Relaxed structures from a DFT study of these cases:
- a Si dangling bond (backed by one Ge, one O and one Si) with Sb in place of the Si near the interface of HfO2/SiO2 on Si0.75Ge0.25(001) strained to Si
- a Si dangling bond (backed by one Ge, one O and one Si) near the interface of HfO2/SiO2 on Si0.75Ge0.25(001) strained to Si

They can include metastable forms and reference structures, such as a clean host or a free molecule. Learned potentials proposed many of the starting structures, and made any amorphous part.

A periodic cell (Ge22H3Hf33O130SbSi99, charge +2), relaxed in r2SCAN:
288
Lattice="10.8885 0 0 0 10.8885 0 1.0626 -0.3853 38.1647" pbc="T T T"
O 2.848 2.781 0.123
Si 4.055 3.879 0.195
O 8.323 8.148 0.17
Si 9.485 9.285 0.171
Si 4.085 9.406 0.249
Si 1.595 1.765 0.306
Si 2.009 7.065 0.258
Si 7.217 6.987 0.377
Si 7.512 1.814 0.452
Si 9.159 3.587 0.454
Ge 2.839 0.068 1.538
Si 0.261 8.155 1.486
Si 8.524 0.07 1.625
Si 5.693 2.792 1.597
Si 3.078 5.521 1.632
Ge 5.599 8.198 1.626
Ge 8.319 5.393 1.731
Ge 0.067 2.772 1.768
Si 4.308 1.391 2.911
Si 9.823 6.805 2.929
Ge 7.03 9.631 2.946
Ge 1.568 4.226 2.972
Si 1.528 9.536 2.956
Si 6.924 4.104 3.125
Si 4.341 6.823 3.094
Si 9.768 1.309 3.167
Ge 8.415 8.173 4.345
Si 5.622 0.057 4.373
Ge 2.944 2.749 4.359
Si 8.351 2.729 4.431
Si 0.204 5.518 4.431
Si 2.919 8.216 4.367
Si 0.267 -0.03 4.464
Si 5.658 5.489 4.506
Si 6.983 1.379 5.747
Si 1.574 6.862 5.739
Si 1.595 1.381 5.792
Si 4.271 4.12 5.772
Si 9.742 4.111 5.77
Si 7.049 6.844 5.809
Si 9.752 9.533 5.761
Si 4.293 9.564 5.757
Ge 8.363 0.01 7.146
Si 2.974 0.056 7.166
Si 0.22 2.75 7.158
Ge 5.619 2.73 7.156
Ge 2.912 5.49 7.168
Si 8.418 5.488 7.17
Si 5.667 8.211 7.163
Ge 11.077 8.16 7.176
Si 9.744 1.388 8.512
Si 1.552 4.113 8.549
Ge 7.013 4.134 8.531
Si 4.328 6.832 8.532
Ge 1.578 9.581 8.532
Si 4.296 1.382 8.587
Si 9.728 6.813 8.595
Si 7.013 9.544 8.563
Si 5.696 0.04 9.944
Si 11.043 0.02 9.916
Si 2.954 2.803 9.917
Ge 8.364 2.707 9.966
Si 5.647 5.481 9.952
Si 11.103 5.46 9.953
Ge 2.969 8.186 9.962
Si 8.366 8.194 9.955
Si 1.556 1.406 11.141
Si 9.708 4.128 11.28
Si 1.566 6.819 11.323
Si 6.997 6.834 11.297
Si 4.381 9.565 11.287
Si 9.696 9.569 11.347
Si 7.004 1.351 11.407
Si 4.331 4.119 11.356
Ge 2.959 0.11 12.538
Ge 11.036 2.655 12.575
Si 2.998 5.543 12.693
Ge 8.336 5.46 12.728
Si 11.093 8.202 12.673
Si 8.339 -0.014 12.819
Si 5.674 2.743 12.788
Ge 5.689 8.196 12.774
Ge 1.594 4.058 13.841
Si 1.644 9.591 13.881
Si 9.735 6.876 14.05
Si 4.302 1.329 14.093
Si 9.759 1.326 14.096
Si 7.001 4.092 14.198
Si 4.234 6.914 14.193
Ge 7.033 9.533 14.365
Si 2.642 2.5 15.249
Si 0.539 0.164 15.325
Si 8.744 2.984 15.405
Si 3.249 8.77 15.381
Si 5.059 10.425 15.432
Si 5.832 5.75 15.48
Sb 11.247 5.488 15.614
Si 8.256 7.832 15.645
O 1.565 1.369 15.721
O 9.815 4.096 15.898
O 7.058 6.755 15.864
O 3.02 3.32 16.584
O 8.16 2.158 16.683
O 11.185 10.222 16.711
H 5.311 -0.033 16.835
O 2.457 8.632 16.829
O 5.096 5.416 16.883
O 8.911 8.043 17.124
Si 1.262 9.343 17.712
O 6.453 3.542 18.006
Si 7.824 2.691 18.189
Si 2.569 3.364 18.151
O 1.035 3.95 18.244
O 10.015 5.875 18.177
Si 5.301 4.641 18.293
Si 9.773 7.471 18.399
O 11.209 8.218 18.384
O 2.667 1.875 18.731
O 9.192 3.435 18.687
O 3.808 4.207 18.793
O 1.953 10.252 18.842
Si 10.469 4.45 18.86
O 7.377 1.486 19.133
O 5.946 5.557 19.451
Si 2.056 0.743 19.705
O 8.978 7.718 19.799
O 11.443 1.264 20.051
O 6.647 10.043 20.14
Si 7.507 0.52 20.419
O 10.717 4.72 20.41
O 9.113 0.256 20.554
O 2.926 0.554 21.037
Si 6.377 5.177 20.977
Si 10.365 1.018 21.212
O 7.818 4.51 21.229
Si 9.178 7.979 21.402
Hf 5.977 8.79 21.494
O 5.268 4.143 21.587
O 6.377 6.652 21.666
O 10.362 8.938 21.719
O 7.072 1.179 21.815
O 3.235 5.737 21.818
Hf 9.688 4.441 22.023
O 4.125 8.211 22.022
O 10.007 2.401 22.052
O 9.302 6.566 22.242
O 7.846 8.568 22.226
O 2.843 3.118 22.321
O 1.529 7.675 22.305
Si 3.874 4.347 22.352
O 11.007 0.259 22.492
Si 2.995 7.166 22.524
O 5.357 10.273 22.741
Hf 3.143 1.016 22.96
O 11.277 4.798 23.307
Hf 0.675 9.214 23.279
O 2.562 9.936 23.445
Hf 7.566 6.632 23.505
Hf 6.564 0.831 23.707
O 4.893 1.949 23.749
O 1.572 1.792 23.884
O 3.824 4.584 24.007
O 6.455 4.998 23.973
Hf 10.417 1.517 24.12
O 8.845 4.848 24.106
O 8.392 1.97 24.164
O 3.331 7.193 24.199
O 5.86 7.609 24.188
Hf 1.83 3.808 24.331
Hf 4.414 9.181 24.292
O 11.448 7.809 24.815
Hf 10.418 6.015 24.897
O 8.721 7.44 24.949
O 10.62 10.58 24.89
Hf 5.021 5.909 25.137
O 6.202 10.129 25.053
O 3.698 0.321 25.207
Hf 7.484 3.591 25.171
O 10.984 3.056 25.412
O 1.366 5.461 25.626
O 6.567 1.654 25.711
Hf 4.528 2.187 25.883
O 2.699 2.992 26.054
O 5.571 3.997 26.084
Hf 2.139 7.3 26.165
O 3.698 8.756 26.189
O 6.685 6.255 26.473
O 3.745 6.008 26.664
O 8.586 9.752 26.68
O 9.774 5.973 26.768
Hf 6.801 -0.267 26.918
Hf 8.281 7.571 26.943
Hf 10.504 10.403 26.943
O 1.436 0.759 27.006
O 1.262 9.101 27.023
O 7.979 3.739 27.062
Hf 3 10.459 27.057
O 9.907 1.436 27.184
Hf 0.92 2.699 27.308
O 4.671 0.871 27.509
O 6.484 8.788 27.713
Hf 6.491 4.899 28.043
O 1.921 6.88 28.226
O 9.957 7.924 28.177
O 7.249 1.11 28.351
O 10.372 3.892 28.361
Hf 8.858 2.475 28.527
O 2.224 3.769 28.476
O 4.887 3.644 28.603
Hf 3.359 5.453 28.641
O 8.005 6.152 28.704
Hf 9.938 5.835 28.901
O 5.205 6.365 29.003
O 2.752 9.696 29.015
O 10.602 10.315 29.03
Hf 0.818 8.494 29.125
Hf 5.58 1.86 29.35
O 0.908 1.846 29.508
Hf 5.755 8.303 29.54
O 7.279 3.449 29.556
O 5.388 10.451 29.805
O 3.716 1.482 30.06
Hf 2.343 2.946 30.35
O 11.047 6.923 30.276
O 9.255 1.86 30.431
O 2.889 5.096 30.536
O 7.372 8.186 30.523
Hf 10.882 0.471 30.734
Hf 3.586 10.335 30.663
O 9.518 4.644 30.895
O 4.387 8.443 31.045
O 0.914 9.345 31.038
O 5.841 2.476 31.393
Hf 7.912 3.22 31.537
O 1.933 0.839 31.763
O 1.043 3.671 31.807
Si 10.563 4.486 32.105
Si 7.695 8.393 32.09
O 3.489 3.363 32.226
O 7.063 4.907 32.229
Hf 11.146 7.847 32.271
O 9.869 0.073 32.435
O 2.376 7.195 32.417
O 9.155 7.835 32.377
O 7.44 9.941 32.466
Hf 2.497 5.167 32.595
Si 4.819 2.582 32.658
O 7.797 1.698 32.806
O 11.216 5.795 32.779
O 6.484 7.576 32.908
O 3.207 9.821 32.859
Si 8.394 0.231 33.067
Si 2.74 0.458 33.141
O 4.249 1.11 33.069
O 4.709 5.924 33.096
Hf 4.043 7.935 33.095
O 9.749 3.567 33.215
Si 6.358 5.923 33.23
O 5.43 3.308 33.994
O 11.205 8.697 34.081
O 1.919 0.765 34.469
O 2.414 5.166 34.574
O 8.253 0.042 34.7
O 7.172 5.826 34.653
Si 9.967 3.419 34.861
O 3.408 7.59 34.977
O 11.493 2.874 35.227
O 8.787 2.492 35.437
O 9.628 4.894 35.426
O 9.256 7.456 35.413
O 3.479 2.534 35.51
Si 5.104 2.786 35.507
Si 10.76 8.117 35.498
Si 1.945 1.956 35.566
Si 8.482 6.045 35.588
Si 2.429 6.427 35.572
Si 7.795 1.224 35.688
O 6.184 1.559 35.679
O 11.819 6.966 35.914
O 5.439 3.787 36.771
O 10.806 9.207 36.755
O 1.847 1.274 37.049
O 2.851 5.849 37.056
O 7.871 5.976 37.108
O 8.108 0.752 37.208
H 5.8 9.598 37.214
H 10.754 3.673 37.33
O 4.037 7.915 37.974

A periodic cell (Ge22H3Hf33O130SbSi99, charge -1, net moment 1 μB), relaxed in r2SCAN:
288
Lattice="10.8885 0 0 0 10.8885 0 1.0626 -0.3853 38.1647" pbc="T T T"
O 2.884 2.794 0.087
O 8.357 8.163 0.131
Si 4.09 3.893 0.223
Si 9.52 9.302 0.196
Si 1.635 1.779 0.342
Si 2.047 7.094 0.291
Si 4.121 9.423 0.296
Si 7.249 7.01 0.412
Si 7.548 1.837 0.491
Si 9.193 3.609 0.496
Si 0.297 8.181 1.504
Ge 2.88 0.093 1.56
Si 8.569 0.089 1.641
Si 5.729 2.816 1.618
Si 3.123 5.545 1.641
Ge 5.643 8.22 1.649
Ge 8.358 5.428 1.75
Ge 0.119 2.797 1.783
Si 4.353 1.417 2.956
Ge 1.618 4.254 3.013
Si 9.868 6.835 2.976
Si 1.574 9.559 2.989
Ge 7.079 9.656 2.987
Si 4.388 6.843 3.125
Si 9.819 1.332 3.191
Si 6.972 4.13 3.154
Si 5.679 0.089 4.396
Ge 2.997 2.783 4.38
Si 2.973 8.242 4.393
Ge 8.467 8.208 4.37
Si 0.319 0.001 4.491
Si 8.407 2.758 4.454
Si 5.712 5.518 4.535
Si 0.272 5.562 4.454
Si 1.655 1.414 5.829
Si 7.04 1.413 5.789
Si 9.809 4.149 5.799
Si 4.325 4.152 5.814
Si 1.636 6.903 5.793
Si 7.106 6.878 5.848
Si 4.352 9.594 5.793
Si 9.806 9.568 5.804
Si 3.039 0.093 7.196
Ge 8.43 0.054 7.176
Si 0.287 2.792 7.187
Ge 5.68 2.771 7.183
Ge 2.984 5.532 7.202
Si 8.489 5.53 7.195
Ge 0.252 8.207 7.21
Si 5.728 8.248 7.198
Si 4.361 1.421 8.63
Si 9.815 1.437 8.557
Si 1.626 4.154 8.594
Ge 7.086 4.175 8.566
Si 4.401 6.87 8.591
Si 9.798 6.856 8.64
Ge 1.643 9.631 8.587
Si 7.082 9.585 8.605
Si 5.77 0.087 9.978
Si 11.124 0.095 9.955
Si 3.036 2.85 9.965
Ge 8.436 2.758 9.989
Si 0.281 5.497 9.989
Si 5.749 5.529 9.987
Ge 3.03 8.222 9.993
Si 8.444 8.246 9.997
Si 1.62 1.485 11.225
Si 9.772 4.171 11.337
Si 4.446 9.612 11.315
Si 4.445 4.163 11.399
Si 1.63 6.85 11.373
Si 7.102 6.872 11.367
Si 9.776 9.642 11.386
Si 7.085 1.407 11.451
Ge 3.043 0.16 12.552
Ge 11.091 2.743 12.655
Si 3.077 5.561 12.715
Si 11.148 8.247 12.7
Ge 8.454 5.51 12.806
Ge 5.755 8.238 12.774
Si 8.424 0.064 12.868
Si 5.799 2.803 12.859
Ge 1.67 4.125 13.946
Si 1.728 9.622 13.892
Si 4.393 1.37 14.114
Si 9.83 1.405 14.204
Si 4.311 6.948 14.203
Si 9.863 6.92 14.159
Si 7.16 4.135 14.324
Ge 7.096 9.577 14.366
Si 0.62 0.181 15.321
Si 2.727 2.505 15.264
Si 3.33 8.798 15.384
Si 5.125 10.452 15.447
Si 5.897 5.797 15.494
Sb 0.907 5.995 15.554
Si 8.294 7.896 15.648
Si 8.801 2.934 15.674
O 1.671 1.356 15.758
O 7.093 6.826 15.93
O 3.128 3.28 16.625
O 9.841 3.811 16.564
O 7.909 1.983 16.689
O 11.234 10.231 16.71
H 5.376 -0.008 16.852
O 5.106 5.466 16.886
O 2.556 8.694 16.862
O 8.907 8.208 17.138
Si 1.297 9.333 17.693
O 6.055 3.295 17.938
O 9.876 5.901 17.971
Si 2.468 3.38 18.114
O 0.927 3.848 18.095
Si 7.485 2.554 18.153
Si 5.141 4.589 18.238
Si 10.158 4.28 18.277
Si 9.774 7.465 18.311
O 11.24 8.182 18.344
O 8.725 3.429 18.724
O 2.657 1.92 18.787
O 3.624 4.343 18.792
O 1.942 10.241 18.868
O 7.1 1.36 19.152
O 5.97 5.38 19.394
Si 2.029 0.75 19.685
O 9.017 7.668 19.763
O 11.403 1.237 20.026
O 10.45 4.549 19.988
O 6.613 9.918 20.175
Si 7.429 0.429 20.405
O 9.052 0.253 20.463
Si 6.315 5.101 20.94
O 2.875 0.546 21.046
Si 10.299 1 21.15
O 7.754 4.55 21.395
Si 9.184 7.922 21.35
Hf 5.931 8.702 21.528
O 5.202 4.078 21.561
O 6.247 6.589 21.608
Hf 9.755 4.433 21.713
O 10.308 8.937 21.712
O 7.059 1.064 21.837
O 3.183 5.714 21.811
O 9.948 2.383 22
O 4.042 8.199 22.019
O 9.368 6.512 22.204
O 7.823 8.429 22.186
O 2.787 3.097 22.321
Si 3.824 4.321 22.333
O 1.456 7.639 22.317
O 10.919 0.246 22.455
Si 2.927 7.141 22.515
O 5.294 10.237 22.75
Hf 3.108 0.982 22.945
O 11.232 4.731 23.201
Hf 11.503 9.214 23.265
Hf 7.553 6.489 23.381
O 2.507 9.913 23.45
Hf 6.511 0.78 23.713
O 4.858 1.927 23.742
O 1.525 1.752 23.858
Hf 10.358 1.525 24.047
O 3.779 4.562 23.99
O 6.387 4.931 23.959
O 8.792 4.812 24.134
O 5.822 7.551 24.1
O 8.335 1.926 24.158
O 3.275 7.169 24.191
Hf 1.777 3.777 24.274
Hf 4.369 9.134 24.275
Hf 10.366 5.984 24.795
O 11.377 7.812 24.801
O 8.637 7.379 24.864
O 10.575 10.595 24.866
Hf 7.459 3.565 25.135
Hf 4.988 5.891 25.11
O 6.162 10.073 25.057
O 3.671 0.293 25.206
O 10.945 3.033 25.382
O 1.316 5.445 25.539
O 6.521 1.609 25.715
Hf 4.489 2.174 25.868
O 2.655 2.971 26.023
O 5.535 3.976 26.09
Hf 2.077 7.273 26.131
O 3.653 8.72 26.179
O 6.628 6.252 26.457
O 3.689 5.98 26.635
O 8.557 9.732 26.641
O 9.756 5.983 26.703
Hf 8.256 7.538 26.861
Hf 10.474 10.394 26.912
Hf 6.778 10.609 26.905
O 1.411 0.743 27
O 7.941 3.721 27.043
O 1.228 9.092 27.003
Hf 2.975 10.437 27.04
O 9.883 1.424 27.189
Hf 0.892 2.685 27.272
O 4.627 0.867 27.509
O 6.452 8.785 27.706
Hf 6.459 4.882 28.017
O 9.928 7.919 28.135
O 1.858 6.85 28.193
O 7.223 1.1 28.347
O 10.348 3.893 28.326
Hf 8.83 2.477 28.512
O 2.198 3.759 28.452
O 4.856 3.64 28.614
Hf 3.325 5.447 28.619
O 7.988 6.136 28.659
Hf 9.922 5.844 28.849
O 5.173 6.363 28.982
O 2.729 9.674 29.003
O 10.573 10.306 29.015
Hf 11.67 8.491 29.105
Hf 5.554 1.849 29.349
O 0.892 1.843 29.505
O 7.256 3.449 29.547
Hf 5.737 8.294 29.53
O 5.362 10.448 29.803
O 3.691 1.474 30.059
Hf 2.328 2.949 30.337
O 11.008 6.927 30.25
O 9.238 1.855 30.411
O 2.856 5.097 30.517
O 7.352 8.184 30.522
Hf 10.863 0.469 30.72
Hf 3.555 10.323 30.657
O 9.511 4.63 30.884
O 4.371 8.438 31.035
O 0.901 9.34 31.022
O 5.826 2.476 31.388
Hf 7.899 3.225 31.528
O 1.914 0.83 31.763
O 1.036 3.662 31.803
Si 10.554 4.478 32.097
Si 7.687 8.396 32.087
O 3.488 3.372 32.212
O 7.061 4.912 32.233
Hf 11.141 7.849 32.275
O 9.858 0.077 32.426
O 2.372 7.192 32.407
O 9.149 7.84 32.359
O 7.438 9.943 32.468
Hf 2.488 5.165 32.6
Si 4.811 2.585 32.664
O 7.791 1.699 32.784
O 11.213 5.794 32.754
O 3.197 9.821 32.849
O 6.482 7.579 32.911
Si 8.388 0.237 33.074
Si 2.727 0.459 33.143
O 4.235 1.111 33.053
O 4.713 5.927 33.097
Hf 4.038 7.933 33.098
O 9.752 3.57 33.216
Si 6.363 5.925 33.246
O 5.43 3.305 33.995
O 11.195 8.699 34.073
O 1.922 0.768 34.476
O 2.423 5.187 34.57
O 8.252 0.06 34.702
O 7.182 5.835 34.661
Si 9.979 3.429 34.872
O 3.404 7.603 34.962
O 11.505 2.875 35.218
O 8.787 2.503 35.417
O 9.636 4.909 35.415
O 9.259 7.468 35.396
O 3.487 2.543 35.488
Si 5.115 2.796 35.528
Si 10.761 8.132 35.512
Si 1.958 1.955 35.591
Si 8.49 6.058 35.615
Si 2.436 6.439 35.592
Si 7.807 1.236 35.717
O 6.194 1.563 35.673
O 11.816 6.965 35.885
O 5.462 3.799 36.771
O 10.835 9.217 36.755
O 1.879 1.279 37.064
O 2.869 5.889 37.065
O 7.894 5.994 37.127
O 8.142 0.784 37.224
H 10.756 3.668 37.346
H 5.839 9.616 37.258
O 4.076 7.937 37.969

A periodic cell (Ge22H3Hf33O130SbSi99), relaxed in r2SCAN:
288
Lattice="10.8885 0 0 0 10.8885 0 1.0626 -0.3853 38.1647" pbc="T T T"
O 2.848 2.776 0.079
O 8.318 8.146 0.126
Si 4.054 3.873 0.221
Si 9.482 9.282 0.199
Si 1.6 1.759 0.328
Si 2.006 7.07 0.293
Si 4.078 9.4 0.276
Si 7.212 6.991 0.401
Si 7.51 1.813 0.486
Si 9.151 3.583 0.483
Ge 2.836 0.067 1.539
Si 0.252 8.151 1.496
Si 8.523 0.063 1.633
Si 5.685 2.787 1.606
Si 3.079 5.518 1.636
Ge 5.596 8.193 1.628
Ge 8.312 5.401 1.731
Ge 0.074 2.767 1.764
Si 4.303 1.387 2.934
Ge 1.566 4.224 2.993
Si 9.816 6.803 2.957
Si 1.528 9.534 2.967
Ge 7.028 9.626 2.966
Si 6.924 4.103 3.132
Si 4.343 6.818 3.108
Si 9.774 1.305 3.173
Ge 8.411 8.172 4.343
Si 5.622 0.054 4.369
Ge 2.94 2.748 4.352
Si 8.354 2.726 4.425
Si 0.212 5.522 4.428
Si 2.92 8.212 4.367
Si 0.267 -0.033 4.467
Si 5.66 5.485 4.511
Si 1.598 1.38 5.799
Si 6.983 1.379 5.752
Si 4.266 4.117 5.78
Si 9.746 4.111 5.772
Si 7.051 6.844 5.819
Si 1.574 6.866 5.753
Si 9.749 9.532 5.771
Si 4.295 9.561 5.764
Ge 8.364 0.015 7.134
Ge 5.618 2.73 7.142
Si 2.976 0.056 7.161
Si 0.22 2.748 7.152
Ge 2.915 5.494 7.157
Si 8.422 5.487 7.164
Si 5.666 8.209 7.161
Ge 11.077 8.161 7.167
Si 9.746 1.387 8.517
Si 1.554 4.116 8.545
Ge 7.012 4.133 8.529
Si 4.326 6.833 8.54
Ge 1.579 9.581 8.537
Si 4.301 1.382 8.586
Si 9.732 6.813 8.598
Si 7.017 9.548 8.56
Si 5.699 0.04 9.934
Si 11.049 0.024 9.901
Ge 8.363 2.709 9.941
Si 2.958 2.806 9.903
Si 5.65 5.483 9.933
Si 11.104 5.458 9.944
Si 8.369 8.198 9.944
Ge 2.97 8.188 9.95
Si 1.559 1.412 11.139
Si 4.337 4.123 11.347
Si 9.704 4.124 11.274
Si 1.568 6.819 11.32
Si 6.995 6.839 11.29
Si 4.378 9.573 11.288
Si 9.702 9.574 11.342
Si 7.01 1.355 11.399
Ge 2.965 0.119 12.514
Ge 11.033 2.66 12.545
Si 3.004 5.546 12.679
Ge 8.337 5.468 12.692
Ge 5.686 8.198 12.75
Si 11.1 8.208 12.66
Si 8.345 -0.005 12.807
Si 5.679 2.743 12.772
Ge 1.61 4.039 13.824
Si 1.651 9.6 13.876
Si 9.729 6.881 14.033
Si 4.309 1.328 14.084
Si 9.766 1.336 14.095
Si 7.011 4.1 14.182
Si 4.244 6.911 14.189
Ge 7.038 9.532 14.352
Si 2.657 2.491 15.227
Si 0.547 0.174 15.302
Si 8.75 3 15.379
Si 3.26 8.769 15.359
Si 5.061 10.414 15.409
Si 5.845 5.752 15.451
Sb 11.249 5.488 15.558
Si 8.254 7.836 15.617
O 1.58 1.369 15.737
O 9.816 4.099 15.934
O 7.06 6.758 15.883
O 3.034 3.314 16.577
O 8.153 2.181 16.674
O 11.186 10.241 16.709
H 5.296 -0.044 16.818
O 2.47 8.645 16.828
O 5.12 5.4 16.871
O 8.912 8.049 17.115
Si 1.267 9.353 17.684
Si 2.578 3.368 18.128
O 6.455 3.533 18.071
Si 7.837 2.692 18.174
O 10.016 5.887 18.204
O 1.045 3.948 18.256
Si 5.302 4.644 18.28
Si 9.78 7.486 18.374
O 11.213 8.236 18.384
O 2.677 1.886 18.743
O 9.199 3.433 18.706
O 3.81 4.214 18.792
Si 10.476 4.453 18.84
O 1.948 10.252 18.845
O 7.42 1.47 19.123
O 5.93 5.571 19.454
Si 2.056 0.746 19.688
O 8.991 7.739 19.797
O 11.443 1.269 20.055
O 6.653 10.048 20.149
Si 7.517 0.525 20.416
O 10.722 4.707 20.406
O 9.116 0.244 20.597
O 2.918 0.56 21.037
Si 6.369 5.177 20.966
Si 10.376 1.019 21.218
O 7.812 4.52 21.243
Si 9.181 7.98 21.394
Hf 5.981 8.784 21.481
O 5.266 4.144 21.594
O 6.365 6.648 21.674
O 7.064 1.191 21.809
O 3.234 5.743 21.827
O 10.35 8.942 21.756
Hf 9.695 4.445 22.004
O 4.128 8.217 22.045
O 10.013 2.399 22.067
O 9.305 6.566 22.241
O 7.841 8.557 22.224
O 2.836 3.126 22.329
O 1.53 7.68 22.318
Si 3.872 4.351 22.354
O 11.032 0.267 22.499
Si 2.995 7.17 22.534
O 5.372 10.266 22.74
Hf 3.135 1.018 22.949
O 11.275 4.799 23.312
Hf 0.677 9.22 23.291
Hf 7.567 6.623 23.497
O 2.569 9.94 23.453
Hf 6.564 0.835 23.697
O 4.889 1.944 23.744
O 1.577 1.797 23.897
O 3.825 4.585 24.012
O 6.454 4.994 23.98
Hf 10.421 1.524 24.12
O 8.844 4.851 24.116
O 8.394 1.969 24.169
O 3.33 7.193 24.21
O 5.863 7.602 24.2
Hf 1.831 3.812 24.335
Hf 4.422 9.18 24.29
O 11.447 7.813 24.826
Hf 10.416 6.018 24.898
O 8.716 7.439 24.95
O 10.62 10.585 24.896
Hf 5.024 5.909 25.145
O 6.207 10.132 25.053
O 3.703 0.321 25.218
Hf 7.487 3.592 25.174
O 10.985 3.057 25.42
O 1.366 5.464 25.63
O 6.566 1.656 25.707
Hf 4.527 2.184 25.881
O 2.702 2.995 26.061
O 5.572 3.996 26.091
Hf 2.142 7.302 26.172
O 3.701 8.757 26.193
O 6.686 6.257 26.482
O 3.746 6.008 26.669
O 8.588 9.755 26.684
O 9.775 5.98 26.771
Hf 6.803 -0.26 26.918
Hf 8.284 7.572 26.945
O 1.441 0.76 27.009
O 1.267 9.105 27.03
Hf 10.507 10.404 26.951
O 7.982 3.742 27.066
Hf 3.005 10.459 27.065
O 9.91 1.437 27.193
Hf 0.925 2.7 27.318
O 4.677 0.875 27.512
O 6.48 8.8 27.716
Hf 6.496 4.901 28.052
O 1.93 6.888 28.232
O 9.96 7.931 28.179
O 7.253 1.118 28.351
O 10.376 3.899 28.361
Hf 8.863 2.48 28.536
O 2.228 3.776 28.479
O 4.891 3.654 28.615
Hf 3.366 5.457 28.653
O 8.009 6.159 28.709
Hf 9.941 5.84 28.912
O 5.211 6.373 29.008
O 2.757 9.706 29.026
O 10.606 10.319 29.035
Hf 0.82 8.497 29.137
Hf 5.585 1.865 29.363
O 0.912 1.852 29.507
Hf 5.754 8.313 29.548
O 7.287 3.456 29.561
O 5.397 10.469 29.817
O 3.716 1.492 30.055
O 11.054 6.923 30.273
O 9.265 1.866 30.431
Hf 2.345 2.954 30.359
O 2.892 5.098 30.54
O 7.372 8.193 30.524
Hf 10.887 0.476 30.744
Hf 3.593 10.347 30.678
O 9.526 4.653 30.892
O 4.389 8.454 31.046
O 0.908 9.347 31.046
O 5.839 2.49 31.395
Hf 7.916 3.23 31.552
O 1.935 0.842 31.76
O 1.042 3.672 31.81
Si 10.563 4.489 32.111
Si 7.699 8.392 32.094
O 3.49 3.366 32.23
O 7.062 4.917 32.226
Hf 11.152 7.854 32.299
O 9.869 0.081 32.436
O 2.38 7.197 32.417
O 9.159 7.831 32.362
O 7.449 9.94 32.468
Hf 2.5 5.169 32.617
Si 4.821 2.587 32.671
O 7.792 1.693 32.787
O 11.221 5.798 32.779
O 6.486 7.578 32.908
O 3.2 9.823 32.857
O 4.251 1.103 33.041
Si 8.395 0.233 33.079
Si 2.738 0.462 33.147
O 4.712 5.929 33.096
Hf 4.042 7.937 33.116
O 9.74 3.573 33.209
Si 6.362 5.925 33.242
O 5.433 3.308 34.001
O 11.19 8.711 34.087
O 1.915 0.769 34.466
O 2.425 5.178 34.58
O 8.25 0.051 34.703
O 7.175 5.828 34.654
Si 9.965 3.423 34.871
O 3.403 7.592 34.973
O 11.494 2.874 35.206
O 8.774 2.495 35.412
O 9.627 4.903 35.411
O 9.249 7.46 35.392
O 3.476 2.536 35.478
Si 5.104 2.789 35.529
Si 10.749 8.128 35.518
Si 1.945 1.955 35.583
Si 8.479 6.051 35.61
Si 2.427 6.431 35.599
Si 7.793 1.227 35.711
O 6.18 1.553 35.666
O 11.808 6.962 35.881
O 5.442 3.787 36.776
O 10.812 9.207 36.764
O 1.852 1.269 37.047
O 2.84 5.861 37.069
O 7.869 5.978 37.113
O 8.118 0.764 37.215
H 5.793 9.587 37.234
H 10.715 3.634 37.331
O 4.026 7.916 37.965
